Relaxed structures: F-43m InAs(110) on P63/mmc MoSe2(0001)

4 cells of InAs(110) on 11 of MoSe2(0001), with [1-10] along [5-4-10]; the film is strained by +3.0% and −3.4% in the plane and +0.6% along its normal. The learned potential PET-MAD placed the film on the substrate, for up to three pairs of terminations. DFT then relaxed up to 6 Å on each side of the interface, with the rest of the substrate held and the rest of the film rigid, and the same atoms of each slab alone.

The interface (44 As, 44 In, 44 Mo and 88 Se atoms), relaxed in r2SCAN+rVV10:
220
Lattice="-1.655 8.5995 0 -11.5849 -2.8665 0 0 0 61.44" pbc="T T F"
Se -9.925 -1.911 6.567
Se -11.58 0.955 6.567
Se -8.27 0.955 6.567
Se -4.96 0.955 6.567
Se -1.65 0.955 6.567
Se -9.925 3.822 6.567
Se -6.615 3.822 6.567
Se -3.305 3.822 6.567
Se -8.27 6.688 6.567
Se -4.96 6.688 6.567
Se -1.65 6.688 6.567
Mo -11.582 -0.956 8.222
Mo -8.272 -0.956 8.222
Mo -4.962 -0.956 8.222
Mo -9.927 1.91 8.222
Mo -6.617 1.91 8.222
Mo -3.307 1.91 8.222
Mo -11.582 4.777 8.222
Mo -8.272 4.777 8.222
Mo -4.962 4.777 8.222
Mo -1.652 4.777 8.222
Mo -3.307 7.643 8.222
Se -9.928 -1.912 9.871
Se -11.582 0.954 9.871
Se -8.273 0.954 9.871
Se -4.963 0.954 9.871
Se -1.653 0.954 9.871
Se -9.928 3.821 9.871
Se -6.617 3.821 9.871
Se -3.308 3.821 9.871
Se -8.273 6.687 9.871
Se -4.963 6.687 9.871
Se -1.653 6.687 9.871
Se -11.585 -0.955 13.156
Se -8.275 -0.956 13.156
Se -4.965 -0.955 13.156
Se -9.93 1.911 13.156
Se -6.62 1.911 13.156
Se -3.31 1.911 13.156
Se -11.585 4.777 13.156
Se -8.275 4.778 13.156
Se -4.965 4.777 13.156
Se -1.655 4.777 13.156
Se -3.31 7.644 13.156
Mo -9.93 -1.911 14.815
Mo -11.585 0.956 14.815
Mo -8.275 0.956 14.815
Mo -4.965 0.956 14.815
Mo -1.655 0.956 14.815
Mo -9.93 3.822 14.815
Mo -6.62 3.822 14.815
Mo -3.31 3.822 14.815
Mo -8.275 6.689 14.815
Mo -4.965 6.689 14.815
Mo -1.655 6.689 14.815
Se -11.585 -0.955 16.474
Se -8.275 -0.956 16.474
Se -4.965 -0.955 16.474
Se -9.93 1.911 16.474
Se -6.62 1.911 16.474
Se -3.31 1.911 16.474
Se -11.585 4.777 16.474
Se -8.275 4.778 16.474
Se -4.965 4.777 16.474
Se -1.655 4.777 16.474
Se -3.31 7.644 16.474
Se -9.93 -1.911 19.718
Se -11.585 0.956 19.718
Se -8.275 0.956 19.718
Se -4.965 0.956 19.718
Se -1.655 0.956 19.718
Se -9.93 3.822 19.718
Se -6.62 3.822 19.718
Se -3.31 3.822 19.718
Se -8.275 6.689 19.718
Se -4.965 6.689 19.718
Se -1.655 6.689 19.718
Mo -11.585 -0.955 21.378
Mo -8.275 -0.956 21.378
Mo -4.965 -0.955 21.378
Mo -9.93 1.911 21.378
Mo -6.62 1.911 21.378
Mo -3.31 1.911 21.378
Mo -11.585 4.777 21.378
Mo -8.275 4.778 21.378
Mo -4.965 4.777 21.378
Mo -1.655 4.777 21.378
Mo -3.31 7.644 21.378
Se -9.93 -1.911 23.037
Se -11.585 0.956 23.037
Se -8.275 0.956 23.037
Se -4.965 0.956 23.037
Se -1.655 0.956 23.037
Se -9.93 3.822 23.037
Se -6.62 3.822 23.037
Se -3.31 3.822 23.037
Se -8.275 6.689 23.037
Se -4.965 6.689 23.037
Se -1.655 6.689 23.037
Se -8.279 -0.952 26.273
Se -11.582 -0.944 26.275
Se -4.968 -0.946 26.253
Se -9.924 1.922 26.272
Se -6.617 1.922 26.269
Se -3.303 1.915 26.271
Se -11.58 4.789 26.282
Se -8.273 4.781 26.273
Se -4.965 4.779 26.259
Se -1.651 4.793 26.265
Se -3.293 7.66 26.267
Mo -9.932 -1.898 27.939
Mo -11.586 0.973 27.925
Mo -8.268 0.96 27.924
Mo -4.964 0.963 27.922
Mo -1.651 0.965 27.934
Mo -9.923 3.829 27.934
Mo -6.618 3.832 27.932
Mo -3.306 3.83 27.917
Mo -8.273 6.692 27.921
Mo -4.957 6.699 27.9
Mo -1.652 6.697 27.935
Se -4.953 -0.957 29.544
Se -11.589 -0.929 29.582
Se -8.266 -0.947 29.593
Se -9.917 1.914 29.581
Se -6.616 1.915 29.587
Se -3.312 1.922 29.59
Se -11.579 4.785 29.591
Se -8.267 4.788 29.597
Se -4.954 4.8 29.564
Se -1.664 4.782 29.582
Se -3.314 7.648 29.59
As -10.766 -1.988 32.75
As -11.588 2.346 32.743
As -5.867 3.792 32.741
As -5.054 -0.496 32.786
In -9.948 0.421 33.422
In -4.179 1.905 33.398
In -10.743 4.733 33.445
In -5.029 6.198 33.411
In -6.225 -0.861 35.129
In -0.433 0.552 35.065
In -7.047 3.416 35.087
In -1.262 4.866 35.054
As -8.111 0.965 35.194
As -2.305 2.403 35.151
As -8.906 5.268 35.209
As -3.149 6.697 35.156
As -10.623 -1.916 37.299
As -4.8 -0.476 37.326
In -3.758 1.981 37.333
As -11.456 2.387 37.296
As -5.64 3.814 37.307
In -4.593 6.269 37.339
In -9.582 0.543 37.352
In -10.403 4.838 37.35
In -6.244 -0.883 39.489
In -0.452 0.55 39.489
As -8.109 0.959 39.489
As -2.316 2.392 39.489
In -7.072 3.417 39.489
In -1.279 4.85 39.489
As -8.936 5.259 39.489
As -3.144 6.692 39.489
As -10.591 -1.908 41.655
As -4.799 -0.474 41.655
In -9.554 0.55 41.655
In -3.762 1.983 41.655
As -11.419 2.392 41.655
As -5.626 3.825 41.655
In -10.382 4.85 41.655
In -4.589 6.283 41.655
In -6.244 -0.883 43.821
In -0.452 0.55 43.821
As -8.109 0.959 43.821
As -2.316 2.392 43.821
In -7.072 3.417 43.821
In -1.279 4.85 43.821
As -8.936 5.259 43.821
As -3.144 6.692 43.821
As -10.591 -1.908 45.987
As -4.799 -0.474 45.987
In -9.554 0.55 45.986
In -3.762 1.983 45.986
As -11.419 2.392 45.987
As -5.626 3.825 45.987
In -10.382 4.85 45.986
In -4.589 6.283 45.986
In -6.244 -0.883 48.152
In -0.452 0.55 48.152
As -8.109 0.959 48.152
As -2.316 2.392 48.152
In -7.072 3.417 48.152
In -1.279 4.85 48.152
As -8.936 5.259 48.152
As -3.144 6.692 48.152
As -10.62 -1.917 50.338
As -4.827 -0.483 50.338
In -9.572 0.539 50.285
In -3.779 1.973 50.285
As -11.447 2.383 50.338
As -5.655 3.816 50.338
In -10.399 4.839 50.285
In -4.607 6.272 50.285
As -8.106 0.975 52.45
As -2.313 2.408 52.45
As -8.933 5.274 52.45
As -3.141 6.708 52.45
In -6.241 -0.864 52.562
In -0.449 0.569 52.562
In -7.069 3.436 52.562
In -1.276 4.869 52.562
In -9.982 0.447 54.174
In -4.19 1.88 54.174
In -10.81 4.746 54.174
In -5.017 6.18 54.174
As -10.809 -1.948 54.894
As -5.016 -0.515 54.894
As -11.636 2.351 54.894
As -5.844 3.785 54.894

The strained slab of F-43m InAs(110) alone (44 As and 44 In atoms), relaxed in r2SCAN+rVV10:
88
Lattice="-1.655 8.5995 0 -11.5849 -2.8665 0 0 0 35.84" pbc="T T F"
As -10.814 -1.957 6.846
As -5.021 -0.524 6.846
As -11.641 2.343 6.846
As -5.849 3.776 6.846
In -9.992 0.441 7.565
In -4.2 1.874 7.565
In -10.82 4.741 7.565
In -5.027 6.174 7.565
In -6.247 -0.872 9.179
In -0.455 0.561 9.179
In -7.075 3.428 9.179
In -1.282 4.861 9.179
As -8.115 0.965 9.29
As -2.322 2.399 9.29
As -8.942 5.265 9.29
As -3.15 6.698 9.29
As -10.63 -1.92 11.405
As -4.838 -0.487 11.405
As -11.457 2.38 11.405
As -5.665 3.813 11.405
In -9.583 0.536 11.456
In -3.791 1.969 11.456
In -10.411 4.836 11.456
In -4.618 6.269 11.456
In -6.257 -0.888 13.589
In -0.465 0.545 13.589
As -8.122 0.954 13.589
As -2.329 2.388 13.589
In -7.085 3.412 13.589
In -1.292 4.845 13.589
As -8.949 5.254 13.589
As -3.157 6.687 13.589
As -10.604 -1.912 15.755
As -4.812 -0.479 15.755
In -9.567 0.545 15.755
In -3.775 1.979 15.755
As -11.432 2.388 15.755
As -5.639 3.821 15.755
In -10.395 4.845 15.755
In -4.602 6.278 15.755
In -6.257 -0.888 17.921
In -0.465 0.545 17.921
As -8.122 0.954 17.921
As -2.329 2.388 17.921
In -7.085 3.412 17.921
In -1.292 4.845 17.921
As -8.949 5.254 17.921
As -3.157 6.687 17.921
As -10.604 -1.912 20.087
As -4.812 -0.479 20.087
In -9.567 0.545 20.086
In -3.775 1.979 20.086
As -11.432 2.388 20.087
As -5.639 3.821 20.087
In -10.395 4.845 20.086
In -4.602 6.278 20.086
In -6.257 -0.888 22.252
In -0.465 0.545 22.252
As -8.122 0.954 22.252
As -2.329 2.388 22.252
In -7.085 3.412 22.252
In -1.292 4.845 22.252
As -8.949 5.254 22.252
As -3.157 6.687 22.252
As -10.633 -1.921 24.438
As -4.841 -0.488 24.438
In -9.585 0.535 24.385
In -3.793 1.968 24.385
As -11.461 2.378 24.438
As -5.668 3.812 24.438
In -10.413 4.835 24.385
In -4.62 6.268 24.385
As -8.119 0.97 26.55
As -2.326 2.403 26.55
As -8.946 5.27 26.55
As -3.154 6.703 26.55
In -6.255 -0.869 26.662
In -0.462 0.564 26.662
In -7.082 3.431 26.662
In -1.29 4.864 26.662
In -9.996 0.442 28.274
In -4.203 1.875 28.274
In -10.823 4.742 28.274
In -5.031 6.175 28.274
As -10.822 -1.953 28.994
As -5.029 -0.52 28.994
As -11.649 2.347 28.994
As -5.857 3.78 28.994
